Relaxed structures: Pm-3m HoMg(110) on Fm-3m Au(111)

4 cells of HoMg(110) on 11 of Au(111), with [001] along [2-31]; the film is strained by +3.5% and −2.9% in the plane and −0.7% along its normal. The learned potential PET-MAD placed the film on the substrate, for up to three pairs of terminations. DFT then relaxed up to 6 Å on each side of the interface, with the rest of the substrate held and the rest of the film rigid, and the same atoms of each slab alone.

The interface (55 Au, 20 Ho and 20 Mg atoms), relaxed in r2SCAN+rVV10:
95
Lattice="-1.4537 7.5535 0 -10.1757 -2.5178 0 0 0 35.84" pbc="T T F"
Au -10.174 -0.842 6.576
Au -7.267 -0.842 6.576
Au -4.36 -0.842 6.576
Au -8.721 1.676 6.576
Au -5.813 1.676 6.576
Au -2.906 1.676 6.576
Au -10.174 4.194 6.576
Au -7.267 4.194 6.576
Au -4.36 4.194 6.576
Au -1.452 4.194 6.576
Au -2.906 6.712 6.576
Au -8.722 -0.004 9.004
Au -5.814 -0.004 9.004
Au -2.907 -0.004 9.004
Au -10.176 2.514 9.004
Au -7.268 2.514 9.004
Au -4.361 2.514 9.004
Au -1.454 2.514 9.004
Au -8.722 5.032 9.004
Au -5.814 5.032 9.004
Au -2.907 5.032 9.004
Au -1.454 7.549 9.004
Au -8.722 -1.679 11.375
Au -10.176 0.839 11.375
Au -7.268 0.839 11.375
Au -4.361 0.839 11.375
Au -1.454 0.839 11.375
Au -8.722 3.357 11.375
Au -5.815 3.357 11.375
Au -2.907 3.357 11.375
Au -7.268 5.875 11.375
Au -4.361 5.875 11.375
Au -1.454 5.875 11.375
Au -10.229 -0.726 13.621
Au -10.045 4.152 13.618
Au -8.678 1.662 13.719
Au -1.463 4.234 13.711
Au -3.064 6.668 13.71
Au -5.808 1.67 13.774
Au -2.943 1.657 13.771
Au -7.235 4.218 13.794
Au -4.377 4.17 13.795
Au -7.258 -0.874 13.931
Au -4.406 -0.851 13.959
Au -10.087 -2.486 15.635
Au -9.255 0.226 16.163
Au -7.406 2.302 16.212
Au -2.509 4.92 16.194
Au -1.722 1.898 16.348
Au -4.278 2.744 16.289
Au -10 2.957 16.297
Au -5.58 0.273 16.393
Au -6.174 4.739 16.389
Au -2.948 -0.671 16.803
Au -8.881 5.672 16.776
Ho -1.627 7.444 18.343
Ho -0.857 3.73 18.38
Mg -8.069 0.052 18.536
Mg -3.842 4.83 18.506
Mg -3.084 1.316 18.6
Ho -5.941 2.461 18.64
Mg -8.797 3.659 18.578
Ho -6.662 6.253 18.712
Mg -0.519 1.821 21.094
Mg -1.217 5.612 21.112
Ho -8.493 1.82 21.244
Ho -3.417 3.114 21.249
Ho -9.232 5.623 21.201
Ho -4.128 6.846 21.208
Mg -5.574 0.596 21.274
Mg -6.334 4.33 21.265
Mg -8.141 -0.057 23.856
Mg -3.053 1.202 23.856
Ho -5.96 2.461 23.856
Mg -8.867 3.72 23.856
Ho -0.872 3.72 23.856
Mg -3.78 4.979 23.856
Ho -6.687 6.237 23.856
Ho -1.599 7.496 23.856
Mg -5.596 0.574 26.487
Mg -0.508 1.833 26.487
Mg -6.323 4.351 26.487
Mg -1.235 5.61 26.487
Ho -8.507 1.83 26.56
Ho -3.419 3.089 26.56
Ho -9.234 5.607 26.56
Ho -4.146 6.866 26.56
Ho -5.967 2.462 29.08
Ho -0.879 3.721 29.08
Ho -6.694 6.239 29.08
Ho -1.606 7.498 29.08
Mg -8.148 -0.055 29.2
Mg -3.06 1.204 29.2
Mg -8.875 3.722 29.2
Mg -3.787 4.981 29.2

The strained slab of Pm-3m HoMg(110) alone (20 Ho and 20 Mg atoms), relaxed in r2SCAN+rVV10:
40
Lattice="-1.4537 7.5535 0 -10.1757 -2.5178 0 0 0 24" pbc="T T F"
Mg -8.137 -0.07 6.566
Mg -3.049 1.189 6.566
Mg -8.864 3.707 6.566
Mg -3.776 4.966 6.566
Ho -5.956 2.448 6.882
Ho -0.868 3.707 6.882
Ho -6.683 6.225 6.882
Ho -1.595 7.484 6.882
Ho -8.5 1.819 9.246
Ho -3.412 3.078 9.246
Ho -9.227 5.595 9.246
Ho -4.139 6.854 9.246
Mg -5.592 0.56 9.436
Mg -0.504 1.819 9.436
Mg -6.319 4.336 9.436
Mg -1.231 5.595 9.436
Mg -8.136 -0.07 12.002
Mg -3.048 1.189 12.002
Ho -5.955 2.448 12.002
Mg -8.862 3.707 12.002
Ho -0.867 3.707 12.002
Mg -3.775 4.966 12.002
Ho -6.682 6.225 12.002
Ho -1.594 7.484 12.002
Mg -5.591 0.561 14.633
Mg -0.503 1.82 14.633
Mg -6.317 4.338 14.633
Mg -1.23 5.597 14.633
Ho -8.502 1.818 14.706
Ho -3.414 3.077 14.706
Ho -9.228 5.595 14.706
Ho -4.141 6.854 14.706
Ho -5.962 2.449 17.226
Ho -0.874 3.708 17.226
Ho -6.689 6.226 17.226
Ho -1.601 7.485 17.226
Mg -8.143 -0.068 17.346
Mg -3.055 1.191 17.346
Mg -8.87 3.709 17.346
Mg -3.782 4.968 17.346
